Relaxed point defects in Bi2ZnO5 (Pbca)

Each is one defect in a periodic cell, named by the atoms that it adds and removes. Nearby atoms may have rearranged, and its site needn't be the most stable one. Unless it was free, the lattice is the bulk crystal's, which may come from another functional.

One interstitial Zn atom (Bi32O80Zn17, charge +4), loosely relaxed in r2SCAN:
129
Lattice="-11.0477 0 0 -5.5238 0 10.0738 0 16.0292 0" pbc="T T T"
O -9.232 5.783 0.084
O -3.568 5.895 0.111
O -0.979 7.305 0.126
O -4.546 13.791 0.082
O -1.728 15.279 0.138
O -6.445 7.174 0.235
O -7.628 14.789 0.217
Bi -11.519 9.131 1.141
Bi -7.939 0.633 1.165
Bi -2.149 1.071 1.2
Bi -6.071 9.047 1.222
Zn -6.957 3.264 1.337
Bi -4.488 4.22 1.266
Bi -10.464 3.99 1.441
Zn -8.001 6.448 1.429
Bi -8.82 12.025 1.356
Bi -3.367 12.056 1.418
Zn -11.401 14.41 1.357
Zn -2.31 6.554 1.47
Zn -5.807 14.326 1.477
O -8.652 2.567 1.897
O -2.806 2.981 1.932
O -10.816 10.922 1.94
O -5.326 10.874 1.972
O -6.705 5.034 2.087
O -2.227 8.403 2.135
O -6.112 0.094 2.154
O -11.549 0.18 2.253
O -7.717 8.172 2.31
O -1.77 13.354 2.313
O -12.041 5.336 2.362
O -7.234 13.231 2.367
O -10.034 13.369 2.587
O -3.297 0.235 2.779
O -3.738 5.385 2.824
O -10.505 8.208 2.772
O -4.924 8.222 2.808
O -4.499 13.268 2.804
O -8.835 0.059 2.94
O -9.299 5.228 2.869
O -5.755 2.841 2.985
O -8.115 10.886 3.11
O -11.272 2.861 3.197
O -2.542 10.985 3.243
Zn -3.079 14.475 3.64
Zn -10.727 6.456 3.652
Zn -5.114 6.517 3.71
Bi -6.119 11.983 3.733
Bi -11.631 12.14 3.665
Zn -8.656 14.314 3.691
Bi -5.03 1.043 3.786
Bi -13.122 4.07 3.79
Bi -10.502 0.986 3.923
Bi -7.69 4.194 3.925
Bi -8.879 9.066 3.864
Bi -3.26 9.094 3.868
O -6.541 5.882 4.808
O -4.601 15.219 4.807
O -9.314 7.238 4.921
O -3.696 7.245 4.909
O -10.15 15.109 4.917
O -11.949 5.805 5.039
O -6.694 0.828 5.128
O -9.344 2.224 5.143
O -3.854 2.211 5.11
O -10.009 10.306 5.145
O -7.43 13.697 5.071
O -12.961 13.777 5.08
O -12.169 0.802 5.239
O -12.653 8.854 5.174
O -7.215 8.873 5.191
O -4.46 10.224 5.151
Bi -6.246 15.029 6.137
Bi -13.117 7.036 6.244
Bi -7.656 7.05 6.233
Bi -14.359 11.993 6.326
Bi -11.743 14.994 6.301
Bi -4.894 3.944 6.388
Bi -10.426 3.994 6.441
Zn -5.749 9.591 6.438
Bi -8.962 12.04 6.404
Zn -13.597 1.587 6.464
Zn -8.062 1.609 6.486
Zn -11.284 9.656 6.485
O -8.323 5.129 6.8
O -13.951 5.172 6.913
O -5.303 13.235 6.925
O -10.897 13.178 7.003
O -5.924 7.816 7.24
O -7.222 10.813 7.16
O -7.933 15.812 7.234
O -6.541 2.716 7.286
O -12.079 2.756 7.326
O -11.474 7.891 7.326
O -12.777 10.765 7.318
O -13.414 15.849 7.352
O -5.154 15.876 7.727
O -14.843 2.744 7.83
O -9.313 2.765 7.841
O -14.227 7.854 7.845
O -8.68 7.877 7.889
O -9.998 10.796 7.868
O -4.51 10.822 7.866
O -10.661 15.842 7.935
O -13.687 13.104 8.125
O -5.639 5.152 8.175
O -11.11 5.189 8.251
O -7.993 13.139 8.27
Bi -6.139 12.048 8.517
Bi -13.223 4.075 8.622
Zn -10.807 1.633 8.69
Zn -5.276 1.585 8.658
Bi -7.599 4.012 8.661
Zn -14.031 9.641 8.667
Zn -8.517 9.699 8.683
Bi -14.647 14.832 8.736
Bi -11.655 12.012 8.767
Bi -15.899 6.983 8.89
Bi -10.37 7.055 8.923
Bi -8.925 15.048 8.941
O -7.062 10.488 9.842
O -16.078 13.437 9.812
O -9.333 0.902 9.943
O -15.406 8.843 9.927
O -15.141 0.502 9.951
O -12.286 1.976 10.011
O -6.483 2.286 10.033
O -9.921 8.891 9.956
O -12.768 10.236 10.042

One interstitial O atom (Bi32O81Zn16, charge +2), loosely relaxed in r2SCAN:
129
Lattice="-11.0477 0 0 -5.5238 0 10.0738 0 16.0292 0" pbc="T T T"
O -6.509 2.238 0.006
O -3.775 5.751 0.013
O -6.611 7.145 0.143
O -1.088 7.162 0.134
O -10.118 13.799 0.059
O -4.497 13.882 0.123
O -7.285 15.156 0.174
O -1.648 15.305 0.171
O -0.602 2.451 0.336
Bi -7.68 0.96 1.193
Bi -6.2 9.022 1.169
Bi -0.7 9.048 1.19
Bi -2.083 1.045 1.285
Bi -4.903 3.94 1.327
Bi -8.916 12.019 1.342
Bi -3.391 12.03 1.349
Zn -2.517 6.354 1.387
Zn -7.968 6.354 1.468
Zn -11.333 14.41 1.46
Zn -5.822 14.392 1.456
Bi -10.541 3.758 1.692
O -5.38 10.844 1.891
O -10.894 10.852 1.901
O -8.643 2.761 1.984
O -2.921 2.834 1.993
O -5.97 0.172 2.239
O -12.1 5.119 2.208
O -6.58 5.156 2.203
O -7.868 8.147 2.217
O -11.454 0.176 2.315
O -2.308 8.092 2.254
O -7.268 13.255 2.276
O -1.754 13.276 2.27
O -9.353 5.224 2.732
O -10.614 8.158 2.745
O -3.224 0.139 2.81
O -3.816 5.241 2.752
O -5.081 8.16 2.757
O -4.502 13.23 2.81
O -10.027 13.253 2.78
O -8.7 0.118 2.87
O -2.55 10.781 3.018
O -5.715 2.84 3.125
O -8.135 10.835 3.059
O -11.288 2.787 3.372
Zn -10.797 6.411 3.588
Zn -5.239 6.398 3.585
Zn -8.551 14.335 3.643
Zn -3.055 14.384 3.647
Bi -7.628 3.998 3.706
Bi -11.674 12.004 3.664
Bi -6.149 11.979 3.669
Bi -2.26 4.033 3.773
Bi -3.415 9.029 3.822
Bi -8.969 9.055 3.809
Bi -4.885 1.01 3.87
Bi -10.352 0.913 3.985
O -9.353 7.177 4.837
O -12.079 5.805 4.909
O -6.557 5.793 4.877
O -3.837 7.182 4.878
O -4.475 15.212 4.914
O -3.648 2.261 5.031
O -4.582 10.295 5
O -12.832 13.801 5.025
O -7.266 13.81 5.019
O -9.988 15.101 4.98
O -9.198 2.207 5.146
O -7.309 8.879 5.112
O -10.123 10.273 5.055
O -12.828 8.866 5.183
O -12.045 0.795 5.251
O -6.491 0.923 5.257
Bi -13.219 7.013 6.202
Bi -7.691 7.03 6.155
Zn -5.881 9.767 6.339
Bi -11.68 14.991 6.306
Bi -6.133 15.054 6.252
Bi -10.412 4.005 6.36
Bi -4.897 3.986 6.412
Zn -11.365 9.667 6.438
Bi -14.422 12.074 6.409
Bi -8.925 12.095 6.416
Zn -13.5 1.616 6.466
Zn -7.939 1.682 6.561
O -13.989 5.145 6.894
O -8.438 5.167 6.889
O -5.306 13.269 7.041
O -10.885 13.203 7.055
O -6.108 8.041 7.201
O -12.021 2.743 7.313
O -11.575 7.886 7.271
O -12.792 10.804 7.313
O -7.284 10.845 7.27
O -13.35 15.875 7.318
O -7.81 15.903 7.297
O -6.489 2.765 7.498
O -14.774 2.76 7.77
O -9.285 2.86 7.833
O -14.329 7.845 7.829
O -8.785 7.824 7.811
O -10.036 10.791 7.796
O -4.518 10.796 7.768
O -5.841 5.425 7.871
O -10.564 15.91 7.897
O -5.057 15.944 7.866
O -11.211 5.207 8.061
O -13.634 13.188 8.176
O -8.107 13.239 8.18
Zn -8.615 9.632 8.611
Zn -14.131 9.657 8.611
Zn -10.724 1.676 8.681
Zn -5.162 1.7 8.741
Bi -13.14 4.011 8.676
Bi -7.672 4.188 8.686
Bi -6.144 12.031 8.716
Bi -5.07 7.163 8.767
Bi -11.677 12 8.759
Bi -10.477 7.006 8.869
Bi -14.469 15.002 8.898
Bi -8.875 15.074 8.931
O -9.163 0.991 9.897
O -15.411 4.557 9.896
O -10.068 8.834 9.9
O -15.622 8.886 9.894
O -14.842 0.823 9.953
O -14.811 5.869 10.03
O -12.896 10.226 10.009
O -7.38 10.227 9.998

One interstitial O atom (Bi32O81Zn16, charge +4), loosely relaxed in r2SCAN:
129
Lattice="-11.0477 0 0 -5.5238 0 10.0738 0 16.0292 0" pbc="T T T"
O -0.823 2.329 0.029
O -1.435 7.541 0.019
O -9.997 13.834 0.049
O -3.831 5.775 0.11
O -6.635 7.204 0.11
O -7.155 15.231 0.112
O -1.603 15.261 0.138
O -4.323 13.625 0.23
O -2.267 10.613 0.264
O -9.996 6.375 0.74
Bi -7.633 1.024 1.173
Bi -2.056 1.068 1.209
Zn -8.038 6.342 1.249
Bi -6.207 9.03 1.179
Bi -10.344 4.112 1.34
Bi -0.794 9.171 1.266
Bi -8.898 12.049 1.322
Bi -4.919 4.063 1.369
Zn -2.528 6.464 1.401
Zn -11.275 14.426 1.402
Zn -5.773 14.399 1.398
Bi -3.383 12.027 1.542
O -5.243 10.926 1.837
O -2.947 2.897 1.876
O -10.946 10.943 1.906
O -8.519 2.774 2.023
O -5.908 0.205 2.168
O -12.112 5.277 2.171
O -7.894 8.153 2.195
O -1.742 13.238 2.188
O -7.237 13.274 2.212
O -11.469 0.159 2.26
O -6.567 5.281 2.264
O -2.392 8.203 2.329
O -8.708 0.143 2.775
O -3.178 0.22 2.801
O -3.819 5.265 2.819
O -5.164 8.209 2.839
O -10.711 8.27 2.826
O -10.02 13.286 2.782
O -9.37 5.153 2.95
O -4.468 13.273 2.908
O -11.256 2.864 3.074
O -5.734 2.867 3.097
O -8.1 10.853 3.07
O -2.595 10.873 3.18
Bi -2.128 4.042 3.62
Zn -10.84 6.445 3.579
Zn -5.318 6.399 3.634
Zn -8.553 14.412 3.62
Zn -2.993 14.487 3.643
Bi -7.652 4.01 3.676
Bi -6.197 12.042 3.686
Bi -11.619 12.051 3.725
Bi -10.345 1.067 3.823
Bi -4.876 1.058 3.836
Bi -8.968 9.051 3.804
Bi -3.495 9.037 3.919
O -12.166 5.811 4.898
O -9.414 7.207 4.862
O -7.222 13.801 4.916
O -12.712 13.851 4.896
O -9.872 15.283 4.931
O -4.422 15.267 4.9
O -9.15 2.335 5.047
O -3.674 2.343 5.006
O -6.598 5.757 4.983
O -3.931 7.183 4.959
O -10.168 10.292 5.025
O -4.697 10.301 5.045
O -11.984 0.836 5.163
O -6.518 0.867 5.177
O -7.367 8.903 5.214
O -12.917 8.866 5.276
Bi -7.776 7.037 6.203
Bi -11.555 15.015 6.203
Bi -6.101 15.035 6.206
Zn -13.518 1.546 6.317
Bi -13.299 6.995 6.264
Bi -10.339 4.019 6.371
Zn -11.369 9.608 6.438
Bi -8.887 11.943 6.438
Bi -14.42 12.039 6.361
Zn -7.938 1.631 6.464
Bi -4.903 4.085 6.492
Zn -5.871 9.639 6.484
O -10.838 13.13 6.881
O -5.358 13.186 6.95
O -13.923 5.099 6.985
O -8.473 5.191 7.015
O -11.996 2.654 7.165
O -6.054 7.816 7.22
O -13.257 15.86 7.229
O -11.574 7.788 7.251
O -12.803 10.769 7.304
O -7.765 15.868 7.273
O -6.504 2.773 7.372
O -7.281 10.687 7.49
O -4.491 10.795 7.723
O -14.765 2.729 7.773
O -9.282 2.738 7.774
O -8.854 7.874 7.834
O -10.07 10.728 7.782
O -4.98 15.893 7.804
O -14.358 7.782 7.991
O -10.539 15.746 7.952
O -13.631 13.186 8.115
O -11.262 5.051 8.229
O -8.065 13.17 8.157
O -5.656 5.18 8.324
Bi -13.056 3.811 8.53
Zn -14.155 9.647 8.641
Zn -10.664 1.56 8.663
Zn -5.191 1.619 8.673
Bi -11.684 12.011 8.672
Bi -6.083 12.055 8.705
Bi -7.656 4.002 8.757
Zn -8.654 9.648 8.751
Bi -10.499 6.985 8.896
Bi -14.356 15.031 8.855
Bi -8.782 14.984 8.927
Bi -5.122 7.143 8.997
O -15.872 9.137 9.817
O -9.226 0.824 9.927
O -14.767 0.855 9.892
O -12.03 2.328 9.916
O -13.992 4.748 10.025
O -10.065 8.801 9.957
O -12.877 10.259 10.017

One interstitial O atom (Bi32O81Zn16, charge -2), loosely relaxed in r2SCAN:
129
Lattice="-11.0477 0 0 -5.5238 0 10.0738 0 16.0292 0" pbc="T T T"
O -3.736 5.765 0.032
O -1.265 7.377 0.042
O -1.903 10.335 0.049
O -10.057 13.766 0.014
O -4.509 13.758 0.058
O -7.212 15.128 0.114
O -6.546 7.141 0.157
O -1.7 15.184 0.178
O -8.003 4.385 0.303
O -9.766 6.271 0.588
Bi -2.076 1.049 1.24
Bi -7.568 1.084 1.189
Bi -6.184 8.997 1.215
Bi -0.698 9.079 1.22
Zn -7.948 6.241 1.301
Bi -8.915 11.99 1.344
Bi -10.322 4.048 1.358
Bi -5.036 4.061 1.377
Zn -2.485 6.395 1.407
Bi -3.375 11.983 1.382
Zn -5.828 14.331 1.391
Zn -11.295 14.383 1.402
O -3.02 2.868 1.87
O -5.345 10.798 1.949
O -10.898 10.866 1.946
O -11.437 0.138 2.182
O -7.848 8.098 2.231
O -5.87 0.003 2.287
O -12.115 5.291 2.28
O -2.326 8.15 2.296
O -7.25 13.181 2.25
O -1.719 13.237 2.263
O -8.867 2.612 2.423
O -6.577 5.282 2.454
O -8.736 0.02 2.745
O -3.86 5.261 2.747
O -5.088 8.149 2.843
O -10.011 13.223 2.783
O -4.487 13.212 2.83
O -3.117 0.194 2.868
O -10.665 8.215 2.854
O -5.83 2.739 3.006
O -11.443 2.754 3.013
O -9.384 5.166 2.951
O -8.121 10.793 3.08
O -2.574 10.814 3.135
Bi -2.178 3.982 3.621
Zn -10.834 6.396 3.598
Zn -8.562 14.366 3.637
Zn -3.033 14.4 3.611
Bi -10.28 1.089 3.713
Zn -5.275 6.376 3.686
Bi -11.662 12.018 3.706
Bi -6.142 11.971 3.686
Bi -4.91 0.967 3.816
Bi -7.727 3.947 3.793
Bi -8.928 8.998 3.838
Bi -3.41 9.012 3.886
O -9.328 7.164 4.897
O -3.805 7.152 4.938
O -9.917 15.227 4.896
O -4.447 15.186 4.917
O -12.79 13.805 4.961
O -7.283 13.763 4.987
O -11.989 0.811 5.064
O -3.821 2.236 5.065
O -12.025 5.803 5.078
O -10.063 10.219 5.114
O -4.587 10.239 5.078
O -6.574 0.813 5.167
O -9.292 2.247 5.181
O -6.441 5.789 5.156
O -7.269 8.865 5.185
O -12.821 8.865 5.253
Zn -13.484 1.52 6.212
Bi -7.681 7.042 6.247
Bi -11.576 15.048 6.151
Bi -6.125 15.006 6.212
Bi -10.353 4.095 6.297
Bi -13.21 7.022 6.29
Bi -8.887 12.009 6.411
Bi -14.407 12.06 6.36
Zn -7.954 1.623 6.472
Bi -4.898 4.095 6.474
Zn -11.328 9.647 6.483
Zn -5.821 9.663 6.465
O -12.172 2.942 6.798
O -10.85 13.186 6.944
O -5.343 13.167 6.948
O -8.464 5.271 7.083
O -14.027 5.276 7.201
O -13.253 15.887 7.222
O -6.518 2.819 7.306
O -11.535 7.87 7.332
O -6.008 7.894 7.292
O -12.766 10.807 7.299
O -7.249 10.765 7.342
O -7.751 15.886 7.323
O -14.802 2.798 7.845
O -9.276 2.829 7.769
O -8.81 7.929 7.814
O -10.015 10.797 7.84
O -4.468 10.809 7.762
O -10.493 15.835 7.832
O -4.99 15.868 7.774
O -14.304 7.891 7.917
O -11.261 5.132 8.142
O -13.635 13.193 8.091
O -8.063 13.184 8.141
O -5.665 5.2 8.259
Bi -13.028 3.835 8.502
Zn -10.523 1.581 8.619
Zn -5.19 1.584 8.673
Zn -14.111 9.695 8.665
Zn -8.591 9.659 8.717
Bi -6.098 12.039 8.716
Bi -11.665 12.081 8.698
Bi -7.644 4.016 8.778
Bi -10.422 6.99 8.902
Bi -14.361 15.034 8.889
Bi -8.849 14.993 8.925
Bi -4.991 7.103 8.965
O -11.988 2.332 9.523
O -14.824 0.813 9.874
O -15.705 9.048 9.866
O -9.264 0.815 9.965
O -6.511 2.215 9.964
O -10.035 8.82 9.968
O -12.842 10.231 10.037

One interstitial O atom (Bi32O81Zn16, charge +1, atomic moments summing to 0.9 μB), loosely relaxed in r2SCAN:
129
Lattice="-11.0477 0 0 -5.5238 0 10.0738 0 16.0292 0" pbc="T T T"
O -3.741 5.753 0.02
O -0.796 2.336 0.149
O -1.055 7.152 0.135
O -10.124 13.807 0.062
O -4.537 13.846 0.103
O -6.582 7.136 0.17
O -7.293 15.163 0.187
O -1.702 15.248 0.178
Bi -7.673 0.975 1.211
Bi -2.112 1.033 1.242
Bi -6.186 9.018 1.171
Bi -0.683 9.037 1.182
Bi -4.888 3.938 1.345
Bi -8.925 12.017 1.343
Zn -2.484 6.341 1.404
Bi -3.394 12.027 1.354
Zn -7.978 6.35 1.517
Zn -11.345 14.416 1.462
Zn -5.83 14.394 1.456
Bi -10.545 3.745 1.631
O -10.899 10.848 1.908
O -5.381 10.847 1.893
O -8.534 2.751 2.023
O -2.914 2.831 2.001
O -6.557 5.162 2.227
O -2.312 8.113 2.237
O -7.86 8.162 2.225
O -11.473 0.19 2.287
O -5.986 0.156 2.262
O -12.1 5.18 2.283
O -7.274 13.247 2.273
O -1.757 13.271 2.281
O -9.311 5.232 2.732
O -3.229 0.135 2.804
O -3.816 5.244 2.753
O -10.607 8.154 2.75
O -5.078 8.17 2.776
O -10.038 13.247 2.776
O -4.507 13.231 2.807
O -8.74 0.104 2.853
O -2.564 10.793 3.039
O -5.692 2.833 3.129
O -8.145 10.843 3.069
O -11.293 2.799 3.434
Zn -10.771 6.384 3.587
Zn -5.233 6.394 3.584
Zn -8.57 14.34 3.638
Zn -3.059 14.386 3.643
Bi -7.635 3.988 3.704
Bi -11.682 11.999 3.673
Bi -6.155 11.98 3.668
Bi -2.236 4.039 3.775
Bi -3.401 9.021 3.836
Bi -8.967 9.052 3.82
Bi -4.884 1.007 3.87
Bi -10.382 0.925 3.974
O -6.538 5.817 4.897
O -9.354 7.192 4.857
O -3.803 7.168 4.872
O -4.482 15.2 4.915
O -12.028 5.799 4.962
O -4.568 10.289 5.018
O -12.851 13.786 5.028
O -7.287 13.8 5.012
O -10.012 15.101 4.965
O -3.669 2.24 5.057
O -7.307 8.892 5.121
O -10.123 10.274 5.063
O -12.076 0.775 5.243
O -6.51 0.895 5.242
O -9.214 2.182 5.166
O -12.802 8.863 5.179
Bi -13.192 7.014 6.212
Bi -7.684 7.033 6.164
Bi -6.148 15.043 6.247
Zn -5.877 9.771 6.348
Bi -11.694 14.985 6.295
Bi -10.402 3.999 6.357
Bi -4.867 4.019 6.388
Zn -11.364 9.666 6.449
Bi -14.431 12.089 6.412
Bi -8.933 12.087 6.412
Zn -13.501 1.62 6.475
Zn -7.939 1.675 6.556
O -13.976 5.174 6.935
O -8.443 5.175 6.891
O -10.897 13.193 7.039
O -5.333 13.255 7.029
O -6.117 8.063 7.22
O -12.014 2.738 7.301
O -11.573 7.901 7.306
O -12.799 10.812 7.305
O -7.288 10.846 7.274
O -13.355 15.874 7.324
O -7.815 15.897 7.307
O -6.487 2.806 7.406
O -14.779 2.772 7.772
O -9.273 2.848 7.848
O -8.782 7.83 7.815
O -14.34 7.896 7.781
O -10.04 10.788 7.801
O -4.525 10.815 7.78
O -5.836 5.447 7.852
O -10.578 15.894 7.88
O -5.062 15.931 7.856
O -11.192 5.212 8.065
O -13.645 13.199 8.181
O -8.128 13.225 8.173
Zn -8.609 9.632 8.614
Zn -14.128 9.677 8.607
Zn -10.729 1.664 8.674
Zn -5.193 1.693 8.691
Bi -13.126 4.002 8.693
Bi -7.652 4.166 8.683
Bi -6.156 12.041 8.722
Bi -5.046 7.171 8.754
Bi -11.683 12.008 8.755
Bi -10.456 6.998 8.885
Bi -14.472 15.019 8.911
Bi -8.902 15.051 8.926
O -15.299 4.643 9.824
O -14.84 0.855 9.946
O -9.241 0.93 9.919
O -10.051 8.837 9.91
O -15.609 8.902 9.885
O -14.726 5.956 9.985
O -12.881 10.224 10.005
O -7.368 10.226 9.999
O -12.031 2.222 10.061

Bi in place of one Zn atom (Bi33O80Zn15, charge +1), loosely relaxed in r2SCAN:
128
Lattice="-11.0477 0 0 -5.5238 0 10.0738 0 16.0292 0" pbc="T T T"
O -9.251 5.777 0.028
O -3.732 5.792 0.034
O -9.973 13.835 0.069
O -4.478 13.812 0.085
O -7.142 15.334 0.108
O -6.664 2.428 0.196
O -6.557 7.162 0.154
O -1.027 7.159 0.156
O -1.604 15.223 0.16
Bi -2.1 1.034 1.214
Bi -11.673 9.014 1.182
Bi -6.153 9.025 1.172
Bi -7.749 1.026 1.297
Bi -8.889 11.99 1.343
Bi -3.389 11.997 1.333
Bi -10.464 3.977 1.423
Bi -4.942 4.031 1.381
Zn -8.021 6.386 1.424
Zn -2.486 6.385 1.422
Zn -11.27 14.401 1.446
Zn -5.801 14.413 1.406
O -2.95 2.837 1.942
O -10.875 10.827 1.92
O -5.346 10.831 1.925
O -6.002 0.176 2.241
O -8.638 2.73 2.164
O -7.831 8.17 2.222
O -2.3 8.169 2.232
O -1.726 13.245 2.22
O -7.258 13.255 2.228
O -11.509 0.152 2.282
O -12.099 5.246 2.297
O -6.597 5.236 2.277
O -4.507 13.249 2.745
O -8.779 0.077 2.842
O -3.251 0.156 2.751
O -9.334 5.251 2.792
O -3.816 5.266 2.779
O -10.585 8.159 2.798
O -5.067 8.162 2.781
O -10.018 13.226 2.753
O -5.724 2.862 3.138
O -8.112 10.843 3.104
O -2.602 10.854 3.099
O -11.289 2.825 3.164
Zn -3.067 14.397 3.531
Zn -10.783 6.393 3.624
Zn -5.249 6.403 3.631
Bi -11.679 11.983 3.645
Zn -8.586 14.334 3.64
Bi -7.693 4.027 3.727
Bi -2.19 4.01 3.707
Bi -6.137 12.007 3.652
Bi -4.91 1.028 3.838
Bi -8.912 9.019 3.84
Bi -3.403 9.042 3.827
Bi -10.423 1.011 3.889
O -10.045 15.134 4.844
O -9.312 7.168 4.886
O -3.795 7.207 4.872
O -12.938 13.782 4.944
O -4.455 15.214 4.858
O -12.011 5.794 5.031
O -6.484 5.8 5.007
O -7.287 13.8 4.989
O -3.741 2.238 5.064
O -10.078 10.247 5.068
O -4.571 10.257 5.064
O -12.066 0.79 5.228
O -6.547 0.833 5.183
O -9.288 2.198 5.169
O -12.79 8.89 5.169
O -7.265 8.862 5.183
Bi -11.679 14.897 6.149
Bi -7.663 7.021 6.224
Bi -13.199 7.055 6.207
Bi -6.087 15.015 6.2
Bi -8.873 11.959 6.349
Zn -13.561 1.626 6.412
Bi -4.973 4.016 6.396
Bi -10.434 4.129 6.359
Zn -5.796 9.636 6.441
Zn -11.337 9.652 6.437
Bi -14.427 12.024 6.366
Zn -7.964 1.605 6.46
O -10.942 12.996 6.749
O -14.088 5.26 6.924
O -8.447 5.186 6.97
O -5.325 13.199 6.972
O -12.193 2.936 7.158
O -6.588 2.766 7.331
O -11.524 7.888 7.276
O -5.986 7.864 7.272
O -12.796 10.772 7.304
O -7.226 10.75 7.308
O -7.673 15.885 7.353
O -13.07 0.004 7.456
O -10.377 15.524 7.709
O -4.888 15.933 7.727
O -14.874 2.809 7.815
O -9.38 2.815 7.832
O -14.273 7.868 7.846
O -8.751 7.859 7.836
O -10.002 10.752 7.783
O -4.476 10.782 7.801
O -13.555 13.306 8.028
O -11.242 5.227 8.112
O -8.087 13.106 8.143
O -5.724 5.18 8.156
Bi -11.012 1.443 8.584
Bi -13.308 4.182 8.649
Bi -11.64 12.021 8.643
Zn -5.236 1.623 8.66
Bi -7.678 4.055 8.731
Zn -14.091 9.646 8.659
Zn -8.564 9.637 8.656
Bi -6.116 11.985 8.714
Bi -10.43 7.022 8.889
Bi -4.908 7.006 8.885
Bi -8.74 14.92 8.922
Bi -14.365 15.058 8.894
O -9.261 0.775 9.889
O -15.541 8.849 9.924
O -10.015 8.858 9.923
O -14.852 0.843 9.958
O -6.475 2.242 10.043
O -7.303 10.236 10.015
O -12.819 10.259 10.008

Bi in place of one Zn atom (Bi33O80Zn15, charge +3), loosely relaxed in r2SCAN:
128
Lattice="-11.0477 0 0 -5.5238 0 10.0738 0 16.0292 0" pbc="T T T"
O -6.556 2.227 0.011
O -10.073 13.809 0.05
O -4.535 13.841 0.024
O -3.734 5.779 0.057
O -7.22 15.245 0.135
O -1.001 7.129 0.164
O -6.557 7.161 0.153
O -1.68 15.272 0.179
Bi -2.076 1.06 1.242
Bi -11.668 9.012 1.174
Bi -6.156 9.027 1.176
Bi -7.778 0.934 1.279
Bi -3.395 11.973 1.331
Bi -10.439 3.988 1.391
Bi -4.902 4.072 1.391
Zn -8.006 6.392 1.423
Zn -2.47 6.39 1.427
Bi -8.892 12 1.361
Zn -11.315 14.394 1.449
Zn -5.806 14.404 1.424
O -8.424 2.83 1.899
O -2.921 2.865 1.926
O -10.874 10.835 1.907
O -5.367 10.847 1.909
O -6.014 0.185 2.228
O -7.829 8.174 2.225
O -2.285 8.163 2.232
O -1.745 13.243 2.221
O -11.506 0.149 2.291
O -12.072 5.242 2.292
O -6.548 5.269 2.289
O -7.275 13.276 2.262
O -3.27 0.166 2.73
O -9.3 5.246 2.748
O -4.518 13.261 2.711
O -3.783 5.26 2.791
O -10.58 8.169 2.795
O -5.052 8.158 2.777
O -10.037 13.247 2.761
O -8.779 0.139 2.925
O -11.229 2.812 3.124
O -2.602 10.842 3.074
O -8.118 10.855 3.115
O -5.676 2.876 3.151
Zn -3.082 14.396 3.523
Zn -10.763 6.393 3.592
Zn -5.247 6.412 3.643
Bi -11.684 11.971 3.632
Bi -7.651 4.019 3.681
Bi -2.147 4.013 3.7
Bi -6.144 12.006 3.652
Zn -8.618 14.342 3.662
Bi -4.915 1.027 3.849
Bi -8.909 9.026 3.845
Bi -3.394 9.028 3.827
Bi -10.466 1.005 3.942
O -4.472 15.21 4.849
O -9.312 7.151 4.873
O -3.77 7.168 4.868
O -12.955 13.756 4.945
O -10.085 15.153 4.912
O -11.957 5.774 5.032
O -6.496 5.764 5.005
O -7.329 13.79 5.013
O -3.752 2.232 5.105
O -10.065 10.242 5.094
O -4.571 10.238 5.051
O -12.162 0.796 5.206
O -6.562 0.816 5.18
O -9.323 2.223 5.199
O -7.253 8.845 5.172
O -12.783 8.883 5.173
Bi -13.171 7.041 6.197
Bi -7.669 7.017 6.207
Bi -11.78 14.929 6.161
Bi -6.11 14.994 6.199
Zn -7.931 1.623 6.414
Bi -4.936 4.01 6.364
Bi -10.425 4.196 6.363
Zn -5.811 9.633 6.432
Bi -14.443 12.001 6.351
Bi -8.891 11.984 6.37
Zn -13.608 1.605 6.482
Zn -11.335 9.653 6.456
O -13.977 5.179 6.91
O -10.882 13.205 6.947
O -8.471 5.161 6.963
O -5.322 13.203 6.982
O -12.067 2.738 7.31
O -6.582 2.788 7.308
O -5.983 7.847 7.256
O -11.5 7.865 7.268
O -12.783 10.798 7.29
O -7.256 10.763 7.287
O -7.751 15.886 7.325
O -13.144 16.005 7.473
O -10.471 15.781 7.732
O -4.945 15.931 7.735
O -14.849 2.812 7.825
O -14.257 7.839 7.835
O -4.49 10.748 7.777
O -10.027 10.794 7.808
O -9.37 2.817 7.879
O -8.735 7.833 7.851
O -13.604 13.27 8.05
O -11.253 5.192 8.149
O -5.676 5.173 8.149
O -8.06 13.133 8.154
Bi -10.852 1.559 8.592
Zn -5.239 1.626 8.646
Zn -14.085 9.637 8.634
Zn -8.583 9.64 8.64
Bi -7.585 4.106 8.74
Bi -13.337 4.21 8.721
Bi -11.678 12.022 8.703
Bi -6.11 11.96 8.717
Bi -10.428 7.019 8.904
Bi -4.901 7.023 8.881
Bi -8.77 14.925 8.905
Bi -14.436 15.009 8.888
O -9.345 0.805 9.893
O -15.532 8.849 9.915
O -10.018 8.858 9.919
O -14.888 0.812 9.96
O -6.497 2.249 10.011
O -14.714 5.754 10.043
O -12.836 10.24 10.002
O -7.309 10.221 10.004
